Relaxed surfaces of FrRbS (P-62m)

Miller indices refer to the conventional cell with roughly a = 8.7 Å, c = 5.1 Å. A slab's termination, or an adsorbate's site, needn't be the most stable one. Unless it was free, the lattice is the bulk crystal's, which may come from another functional.

A (10-10) slab (6 Fr, 6 Rb and 6 S atoms), relaxed in r2SCAN+rVV10:
18
Lattice="5.2215 0 0 0 8.6502 0 0 0 30.4057" pbc="T T F"
Fr 2.611 1.886 8.183
S 0 0.099 9.236
Rb 0 5.604 9.402
S 2.611 4.374 11.26
Rb 0 2.245 11.595
Fr 2.611 7.969 11.577
Rb 0 5.559 13.287
S 0 0.073 14.093
Fr 2.611 2.637 14.512
Fr 2.611 6.962 15.894
S 0 4.398 16.313
Rb 0 1.234 17.119
Fr 2.611 3.644 18.828
Rb 0 6.57 18.81
S 2.611 0.049 19.146
Rb 0 1.279 21.003
S 0 4.425 21.17
Fr 2.611 6.211 22.222

A (11-20) slab (9 Fr, 9 Rb and 9 S atoms), relaxed in r2SCAN+rVV10 with the first 12 atoms held:
27
Lattice="5.2215 0 0 0 14.9825 0 0 0 29.2546" pbc="T T F"
Fr 2.611 4.384 12.254
Fr 2.611 10.598 12.254
Rb 0 7.491 12.675
Rb 0 1.918 13.678
Rb 0 13.065 13.678
S 2.611 0 14.786
S 0 4.994 14.786
S 0 9.988 14.786
Fr 2.611 7.491 15.523
Fr 2.611 3.107 16.58
Fr 2.611 11.875 16.58
Rb 0 0 17
Rb 0 0 8.569
Rb 0 5.445 9.386
Rb 0 9.537 9.386
S 2.611 7.491 10.404
S 0 2.448 10.498
S 0 12.535 10.498
Fr 2.611 0 11.295
Rb 0 5.676 18.018
Rb 0 9.307 18.018
S 2.611 7.491 18.984
S 0 2.538 19.189
S 0 12.445 19.189
Fr 2.611 0 20.052
Fr 2.611 4.374 20.692
Fr 2.611 10.608 20.692

A (10-11) slab (18 Fr, 18 Rb and 18 S atoms), relaxed in r2SCAN+rVV10 with the first 20 atoms held:
54
Lattice="10.1039 0 0 2.6984 15.6352 0 0 0 29.5509" pbc="T T F"
Rb 10.047 7.094 12.634
Rb 6.345 14.912 12.634
Fr 7.119 1.387 12.999
Fr 3.416 9.205 12.999
Rb 0.802 1.605 13.73
Rb 7.204 9.423 13.73
S 9.099 4.31 14.061
S 5.397 12.128 14.061
S 4.048 1.917 14.775
Fr 2.512 5.16 14.775
S 10.449 9.735 14.775
Fr 8.913 12.977 14.775
S 5.397 7.342 15.489
S 11.798 15.159 15.489
Rb 6.345 4.23 15.821
Rb 2.642 12.048 15.821
Fr 8.913 7.022 16.552
Fr 5.21 14.84 16.552
Rb 6.345 0.555 16.917
Rb 2.642 8.372 16.917
Rb 2.984 13.392 8.609
Fr 4.423 0.322 8.831
Fr 10.85 8.018 8.819
Rb 4.803 7.856 9.378
Rb 8.219 0.485 9.45
S 2.911 10.586 9.752
S 6.352 2.891 9.936
S 1.266 0.419 10.49
Fr 9.694 3.957 10.511
S 7.819 8.488 10.642
Fr 6.254 11.606 10.567
S 9.095 13.945 11.011
S 2.579 6.164 11.121
Rb 3.463 3.107 11.314
Rb 10.085 10.854 11.32
Fr 6.207 5.689 12.21
Fr 2.459 13.521 12.414
Fr 6.214 10.49 17.153
Fr 9.826 2.615 17.352
Rb 3.39 3.035 18.138
Rb 9.906 10.795 18.342
S 1.648 5.732 18.421
S 8.111 13.46 18.514
S 6.68 3.193 18.892
Fr 5.258 6.384 18.935
S 3.247 10.899 19.098
Fr 11.698 14.396 19.09
S 1.78 0.69 19.618
S 8.177 8.334 19.808
Rb 5.298 13.394 20.098
Rb 9.028 5.085 20.167
Fr 5.08 0.713 20.714
Fr 11.459 8.214 20.744
Rb 5.852 9.924 20.977

A (10-12) slab (15 Fr, 15 Rb and 15 S atoms), relaxed in r2SCAN+rVV10 with the first 18 atoms held:
45
Lattice="8.6502 0 0 0 15.8663 0 0 0 30.0492" pbc="T T F"
S 0 8.153 12.66
Fr 1.794 15.51 12.86
Fr 6.119 14.304 13.281
S 4.325 5.795 13.481
Rb 7.543 5.248 13.672
Rb 2.215 3.437 14.303
Fr 0.737 11.37 14.303
S 4.325 11.37 14.303
Rb 7.543 1.626 14.934
S 4.325 1.079 15.125
Fr 6.119 8.436 15.326
Fr 1.794 7.23 15.746
S 0 14.587 15.947
Rb 3.218 14.04 16.137
S 0 4.296 16.769
Fr 5.062 4.296 16.769
Rb 6.54 12.229 16.769
Rb 3.218 10.418 17.4
Fr 6.022 12.617 8.529
Fr 0.893 9.826 9.469
S 4.334 9.676 9.75
Rb 7.923 0.041 9.971
S 4.741 15.206 10.298
Fr 6.053 6.862 10.511
Fr 1.786 5.492 10.973
S 8.634 12.809 10.967
Rb 3.194 12.512 11.103
Fr 5.016 2.377 11.778
S 8.639 2.667 11.981
Rb 6.517 10.591 11.973
Rb 3.206 8.796 12.628
S 8.597 9.886 17.623
Fr 1.783 1.31 17.874
Fr 6.088 0.091 17.954
S 4.532 7.522 18.345
Rb 7.674 6.992 18.528
S 4.413 13.069 19.12
Fr 0.825 13.209 19.276
Rb 2.711 5.272 19.569
Rb 7.257 3.177 19.996
Fr 6.011 10.172 20.112
S 4.199 2.519 20.178
S 8.36 0.329 20.752
Rb 5.406 15.306 21.357
Rb 2.144 1.359 22.229

A (10-12) slab (15 Fr, 15 Rb and 15 S atoms), relaxed in r2SCAN+rVV10 with the first 15 atoms held:
45
Lattice="8.6502 0 0 0 15.8663 0 0 0 28.6064" pbc="T T F"
Rb 3.218 8.7 12.469
S 0 8.153 12.66
Fr 1.794 15.51 12.86
Fr 6.119 14.304 13.281
S 4.325 5.795 13.481
Rb 7.543 5.248 13.672
Rb 2.215 3.437 14.303
Fr 0.737 11.37 14.303
S 4.325 11.37 14.303
Rb 7.543 1.626 14.934
S 4.325 1.079 15.125
Fr 6.119 8.436 15.326
Fr 1.794 7.23 15.746
S 0 14.587 15.947
Rb 3.218 14.04 16.137
Fr 5.892 12.501 8.449
Rb 7.415 3.432 8.719
Rb 2.817 1.513 8.921
S 4.489 4.114 8.894
Fr 0.819 9.738 9.443
S 4.229 9.823 9.661
Rb 7.7 15.629 10.031
Fr 5.926 6.916 10.282
S 4.572 15.184 10.262
Fr 2.017 5.488 10.798
S 8.546 12.756 10.95
Rb 3.112 12.455 11.182
S 0.11 2.548 11.68
Fr 5.133 2.517 11.925
Rb 6.474 10.493 11.952
Fr 5.133 4.356 16.682
Rb 6.474 12.247 16.654
S 0.11 4.325 16.926
Rb 3.112 10.285 17.425
S 8.546 9.984 17.656
Fr 2.017 1.386 17.808
S 4.572 7.556 18.345
Fr 5.926 15.823 18.324
Rb 7.7 7.11 18.576
S 4.229 12.916 18.946
Fr 0.819 13.002 19.163
S 4.489 2.759 19.713
Rb 2.817 5.361 19.686
Rb 7.415 3.441 19.887
Fr 5.892 10.238 20.157

A (11-20) slab (15 Fr, 15 Rb and 15 S atoms), relaxed in r2SCAN+rVV10 with the first 18 atoms held:
45
Lattice="5.2215 0 0 0 14.9825 0 0 0 37.9048" pbc="T T F"
S 2.611 0 14.786
S 0 4.994 14.786
S 0 9.988 14.786
Fr 2.611 7.491 15.523
Fr 2.611 3.107 16.58
Fr 2.611 11.875 16.58
Rb 0 0 17
Rb 0 5.573 18.003
Rb 0 9.409 18.003
S 0 2.497 19.111
S 2.611 7.491 19.111
S 0 12.485 19.111
Fr 2.611 0 19.848
Fr 2.611 4.384 20.905
Fr 2.611 10.598 20.905
Rb 0 7.491 21.325
Rb 0 1.918 22.329
Rb 0 13.065 22.329
Rb 0 0 8.57
Rb 0 5.446 9.372
Rb 0 9.537 9.372
S 2.611 7.491 10.393
S 0 2.447 10.497
S 0 12.535 10.497
Fr 2.611 0 11.304
Fr 2.611 4.339 12.204
Fr 2.611 10.643 12.204
Rb 0 7.491 12.664
Rb 0 1.922 13.71
Rb 0 13.061 13.71
S 0 4.975 23.408
S 0 10.007 23.408
S 2.611 0 23.485
Fr 2.611 7.491 24.068
Fr 2.611 3.163 25.205
Fr 2.611 11.819 25.205
Rb 0 0 25.726
Rb 0 5.68 26.638
Rb 0 9.302 26.638
S 2.611 7.491 27.55
S 0 2.558 27.851
S 0 12.425 27.851
Fr 2.611 0 28.713
Fr 2.611 4.393 29.327
Fr 2.611 10.59 29.327
